Relaxed structures: Pm-3m KNiF3(100) on Pm-3m SrTiO3(100)

1 cell of KNiF3(100) on 2 of SrTiO3(100), with [01-1] along [011]; the film is strained by −1.8% and −1.8% in the plane and +1.3% along its normal. The learned potential PET-MAD placed the film on the substrate, for up to three pairs of terminations. DFT then relaxed up to 6 Å on each side of the interface, with the rest of the substrate held and the rest of the film rigid, and the same atoms of each slab alone.

The interface (30 F, 10 K, 10 Ni, 30 O, 10 Sr and 10 Ti atoms), relaxed in r2SCAN+rVV10:
100
Lattice="3.902 3.902 0 -3.902 3.902 0 0 0 51.2" pbc="T T F"
O 0.046 1.979 6.837
O -1.913 3.936 6.831
O 1.989 3.936 6.831
O 0.046 5.881 6.837
Ti 1.89 1.905 6.925
Ti 1.89 5.807 6.925
Sr -0.035 3.886 8.665
Sr 3.867 3.886 8.665
O -1.932 1.957 8.765
O -1.932 5.859 8.765
Ti 1.908 1.948 10.733
O 0.022 1.952 10.716
O -1.923 3.902 10.716
O 1.979 3.902 10.716
Ti 1.908 5.85 10.733
O 0.022 5.854 10.716
Sr 0 0 12.655
O -1.951 1.951 12.655
O 1.951 1.951 12.655
Sr 0 3.902 12.655
Ti -1.951 1.951 14.606
O 0 1.951 14.606
Ti 1.951 1.951 14.606
O -1.951 3.902 14.606
O 1.951 3.902 14.606
O 0 5.853 14.606
Sr 0 0 16.557
O -1.951 1.951 16.557
O 1.951 1.951 16.557
Sr 0 3.902 16.557
Ti -1.951 1.951 18.508
O 0 1.951 18.508
Ti 1.951 1.951 18.508
O -1.951 3.902 18.508
O 1.951 3.902 18.508
O 0 5.853 18.508
Sr -0.001 0.002 20.428
Sr -0.001 3.903 20.428
O -1.95 1.953 20.451
O 1.95 1.95 20.451
Ti -1.955 1.954 22.418
Ti 1.948 1.955 22.418
O 0.001 2.074 22.396
O -2.072 3.903 22.396
O 2.075 3.903 22.392
O 0.001 5.731 22.392
Sr -0.002 0.003 24.25
Sr -0.002 3.905 24.25
O 1.954 1.956 24.338
O 1.949 5.851 24.338
F -0.001 1.582 26.312
Ni -1.953 1.954 26.284
Ni 1.95 1.955 26.284
F -1.58 3.905 26.312
F 1.576 3.905 26.317
F -0.001 6.229 26.317
F -1.952 1.957 28.329
F 1.948 1.954 28.329
K -0.002 0.005 28.411
K -0.003 3.908 28.411
Ni -1.953 1.957 30.35
F -0.002 1.961 30.361
Ni 1.949 1.956 30.35
F -1.957 3.908 30.362
F 1.953 3.908 30.36
F -0.002 5.855 30.36
K -0.002 0.006 32.364
F -1.953 1.957 32.364
F 1.949 1.957 32.364
K -0.002 3.908 32.364
Ni -1.953 1.957 34.377
F -0.002 1.957 34.377
Ni 1.949 1.957 34.377
F -1.953 3.908 34.377
F 1.949 3.908 34.377
F -0.002 5.859 34.377
K -0.002 0.006 36.39
F -1.953 1.957 36.39
F 1.949 1.957 36.39
K -0.002 3.908 36.39
Ni -1.953 1.957 38.403
F -0.002 1.957 38.403
Ni 1.949 1.957 38.403
F -1.953 3.908 38.403
F 1.949 3.908 38.403
F -0.002 5.859 38.403
K -0.004 0.005 40.388
F -1.954 1.956 40.399
F 1.948 1.956 40.4
K -0.004 3.906 40.391
Ni -1.954 1.957 42.405
F -0.003 1.956 42.392
Ni 1.947 1.957 42.405
F -1.954 3.908 42.391
F 1.946 3.908 42.391
F -0.003 5.857 42.391
K -0.003 0.005 44.333
K 0 3.908 44.335
F -1.956 1.956 44.399
F 1.946 1.957 44.4

The strained slab of Pm-3m KNiF3(100) alone (30 F, 10 K and 10 Ni atoms), relaxed in r2SCAN+rVV10:
50
Lattice="3.902 3.902 0 -3.902 3.902 0 0 0 32" pbc="T T F"
Ni -1.957 1.958 7.033
F -0.006 1.955 6.963
Ni 1.945 1.958 7.033
F -1.953 3.909 6.961
F 1.941 3.909 6.963
F -0.006 5.863 6.962
K -0.004 0.007 8.948
K -0.003 3.907 8.945
F -1.956 1.958 9.003
F 1.947 1.957 9.003
Ni -1.954 1.958 11.007
F -0.003 1.959 11
Ni 1.948 1.958 11.007
F -1.955 3.909 11.001
F 1.95 3.909 11
F -0.003 5.858 11.001
K -0.001 0.006 13.009
F -1.952 1.957 13.009
F 1.95 1.957 13.009
K -0.001 3.908 13.009
Ni -1.952 1.957 15.023
F -0.001 1.957 15.023
Ni 1.95 1.957 15.023
F -1.952 3.908 15.023
F 1.95 3.908 15.023
F -0.001 5.859 15.023
K -0.001 0.006 17.035
F -1.952 1.957 17.035
F 1.95 1.957 17.035
K -0.001 3.908 17.035
Ni -1.952 1.957 19.049
F -0.001 1.957 19.049
Ni 1.95 1.957 19.049
F -1.952 3.908 19.049
F 1.95 3.908 19.049
F -0.001 5.859 19.049
K -0.003 0.005 21.034
F -1.954 1.957 21.045
F 1.949 1.957 21.046
K -0.003 3.907 21.037
F -0.003 1.957 23.038
F -1.954 3.908 23.037
F 1.947 3.908 23.037
F -0.003 5.858 23.037
Ni -1.953 1.958 23.051
Ni 1.948 1.958 23.051
K -0.002 0.005 24.979
F -1.955 1.957 25.045
F 1.947 1.957 25.046
K 0.001 3.909 24.981

The interface (30 F, 10 K, 10 Ni, 30 O, 10 Sr and 10 Ti atoms), relaxed in r2SCAN+rVV10:
100
Lattice="3.902 3.902 0 -3.902 3.902 0 0 0 51.2" pbc="T T F"
O 1.948 1.948 6.779
O 1.948 5.85 6.779
Sr -3.898 3.904 6.988
Sr 0.004 3.904 6.988
O -0.001 1.949 8.725
Ti -1.95 1.952 8.68
Ti 1.952 1.952 8.68
O -1.952 3.9 8.724
O 1.95 3.9 8.724
O -0.001 5.851 8.725
O 1.95 1.949 10.691
Sr -3.9 3.903 10.733
Sr 0.002 3.903 10.733
O 1.95 5.851 10.691
Ti -1.951 1.951 12.626
O 0 1.951 12.626
Ti 1.951 1.951 12.626
O -1.951 3.902 12.626
O 1.951 3.902 12.626
O 0 5.853 12.626
Sr 0 0 14.577
O -1.951 1.951 14.577
O 1.951 1.951 14.577
Sr 0 3.902 14.577
Ti -1.951 1.951 16.528
O 0 1.951 16.528
Ti 1.951 1.951 16.528
O -1.951 3.902 16.528
O 1.951 3.902 16.528
O 0 5.853 16.528
Sr 0 0 18.479
O -1.951 1.951 18.479
O 1.951 1.951 18.479
Sr 0 3.902 18.479
O 0.014 2.048 20.423
Ti 1.921 1.975 20.412
O -2.042 3.893 20.423
O 2.073 3.893 20.418
O 0.014 5.737 20.418
Ti 1.917 5.872 20.412
Sr -0.027 0.027 22.419
Sr -0.031 3.926 22.42
O -1.931 5.84 22.369
O 1.966 5.836 22.369
O 0.031 1.917 24.284
Ti 1.893 2.009 24.253
O -1.916 3.873 24.285
O 1.966 3.873 24.287
O 0.031 5.839 24.288
Ti 1.892 5.91 24.253
F -1.935 1.938 26.33
F -1.937 5.839 26.33
K -0.003 0.004 26.351
K -0.003 3.906 26.352
Ni -1.944 1.945 28.347
Ni -1.944 5.847 28.347
F 0.008 1.946 28.354
F -1.945 3.896 28.353
F 1.957 3.896 28.353
F 0.008 5.848 28.352
F -1.944 1.945 30.356
K -3.894 3.896 30.353
K 0.008 3.896 30.353
F -1.942 5.847 30.356
Ni -1.943 1.945 32.364
F 0.008 1.945 32.364
F -1.943 3.896 32.364
F 1.959 3.896 32.364
Ni -1.943 5.847 32.364
F 0.008 5.847 32.364
F -1.943 1.945 34.377
K -3.894 3.896 34.377
K 0.008 3.896 34.377
F -1.943 5.847 34.377
Ni -1.943 1.945 36.39
F 0.008 1.945 36.39
F -1.943 3.896 36.39
F 1.959 3.896 36.39
Ni -1.943 5.847 36.39
F 0.008 5.847 36.39
F -1.943 1.945 38.403
K -3.894 3.896 38.403
K 0.008 3.896 38.403
F -1.943 5.847 38.403
Ni -1.943 1.946 40.394
F 0.007 1.943 40.404
F -1.943 3.896 40.403
F 1.955 3.897 40.403
Ni -1.944 5.848 40.394
F 0.007 5.849 40.405
F -1.945 1.945 42.388
K -3.894 3.898 42.443
K 0.009 3.896 42.444
F -1.944 5.847 42.388
Ni -1.944 1.946 44.339
Ni -1.945 5.848 44.338
F 0.007 1.946 44.454
F -1.945 3.897 44.457
F 1.952 3.897 44.456
F 0.006 5.848 44.455

The strained slab of Pm-3m KNiF3(100) alone (30 F, 10 K and 10 Ni atoms), relaxed in r2SCAN+rVV10:
50
Lattice="3.902 3.902 0 -3.902 3.902 0 0 0 32" pbc="T T F"
F -1.944 1.944 6.933
F -1.944 5.846 6.933
K -3.895 3.895 7.041
K 0.007 3.895 7.041
Ni -1.944 1.945 8.929
Ni -1.943 5.847 8.929
F 0.007 1.944 8.954
F -1.944 3.896 8.955
F 1.958 3.896 8.955
F 0.007 5.846 8.954
F -1.942 1.945 10.949
F -1.942 5.847 10.949
K -3.893 3.896 10.964
K 0.009 3.896 10.964
Ni -1.94 1.946 12.952
F 0.011 1.946 12.952
F -1.94 3.897 12.952
F 1.962 3.897 12.952
Ni -1.94 5.848 12.952
F 0.011 5.848 12.952
F -1.94 1.946 14.965
K -3.891 3.897 14.965
K 0.011 3.897 14.965
F -1.94 5.848 14.965
Ni -1.94 1.946 16.978
F 0.011 1.946 16.978
F -1.94 3.897 16.978
F 1.962 3.897 16.978
Ni -1.94 5.848 16.978
F 0.011 5.848 16.978
F -1.94 1.946 18.991
K -3.891 3.897 18.991
K 0.011 3.897 18.991
F -1.94 5.848 18.991
Ni -1.94 1.947 20.982
F 0.01 1.944 20.992
F -1.94 3.898 20.991
F 1.958 3.898 20.991
Ni -1.941 5.849 20.982
F 0.01 5.851 20.993
F -1.942 1.946 22.976
K -3.891 3.9 23.031
K 0.012 3.897 23.032
F -1.941 5.848 22.976
Ni -1.941 1.948 24.926
Ni -1.942 5.849 24.926
F 0.01 1.947 25.042
F -1.942 3.898 25.044
F 1.955 3.899 25.044
F 0.009 5.849 25.043

The interface (30 F, 10 K, 10 Ni, 30 O, 10 Sr and 10 Ti atoms), relaxed in r2SCAN+rVV10:
100
Lattice="3.902 3.902 0 -3.902 3.902 0 0 0 51.2" pbc="T T F"
O 1.948 1.948 6.705
O 1.948 5.85 6.705
Sr -3.898 3.904 6.913
Sr 0.004 3.904 6.913
Ti -1.95 1.952 8.605
Ti 1.952 1.952 8.605
O -1.952 3.9 8.65
O 1.95 3.9 8.65
O -0.001 1.949 8.651
O -0.001 5.851 8.651
O 1.95 1.949 10.616
O 1.95 5.851 10.616
Sr -3.9 3.903 10.659
Sr 0.002 3.903 10.659
Ti -1.951 1.951 12.551
O 0 1.951 12.551
Ti 1.951 1.951 12.551
O -1.951 3.902 12.551
O 1.951 3.902 12.551
O 0 5.853 12.551
Sr 0 0 14.502
O -1.951 1.951 14.502
O 1.951 1.951 14.502
Sr 0 3.902 14.502
Ti -1.951 1.951 16.453
O 0 1.951 16.453
Ti 1.951 1.951 16.453
O -1.951 3.902 16.453
O 1.951 3.902 16.453
O 0 5.853 16.453
Sr 0 0 18.404
O -1.951 1.951 18.404
O 1.951 1.951 18.404
Sr 0 3.902 18.404
O 0.02 2.034 20.34
Ti 1.909 1.967 20.345
O 0.02 5.755 20.34
Ti 1.907 5.862 20.345
O -2.019 3.896 20.368
O 2.063 3.896 20.359
O -1.917 1.944 22.308
O -1.916 5.854 22.308
Sr -0.06 3.905 22.368
Sr 3.849 3.906 22.369
O 0.057 1.949 24.096
O 0.057 5.858 24.098
Ti 1.832 1.953 24.191
Ti 1.832 5.853 24.191
O -1.885 3.903 24.357
O 2.009 3.903 24.361
F -1.843 1.953 26.282
F -1.846 5.855 26.282
Ni -1.809 3.904 26.42
Ni 2.092 3.904 26.422
F -3.765 3.903 26.593
F 0.137 3.905 26.595
F -1.809 3.905 28.441
F 2.094 3.904 28.442
K 0.139 1.953 28.453
K 0.14 5.855 28.453
F -1.817 1.954 30.455
F -3.76 3.912 30.465
Ni -1.809 3.905 30.458
F 0.142 3.898 30.464
Ni 2.093 3.905 30.459
F -1.803 5.856 30.455
K 0.142 1.954 32.468
F -1.809 3.905 32.468
F 2.093 3.905 32.468
K 0.142 5.856 32.468
F -1.809 1.954 34.482
F -3.76 3.905 34.482
Ni -1.809 3.905 34.482
F 0.142 3.905 34.482
Ni 2.093 3.905 34.482
F -1.809 5.856 34.482
K 0.142 1.954 36.495
F -1.809 3.905 36.495
F 2.093 3.905 36.495
K 0.142 5.856 36.495
F -1.809 1.954 38.508
F -3.76 3.905 38.508
Ni -1.809 3.905 38.508
F 0.142 3.905 38.508
Ni 2.093 3.905 38.508
F -1.809 5.856 38.508
K 0.14 1.953 40.496
F -1.811 3.904 40.505
F 2.091 3.905 40.505
K 0.14 5.855 40.493
F -1.811 1.954 42.496
F -3.762 3.905 42.497
Ni -1.811 3.905 42.511
F 0.14 3.904 42.496
Ni 2.092 3.905 42.51
F -1.812 5.856 42.496
K 0.143 1.955 44.44
K 0.141 5.855 44.438
F -1.812 3.905 44.505
F 2.089 3.904 44.504
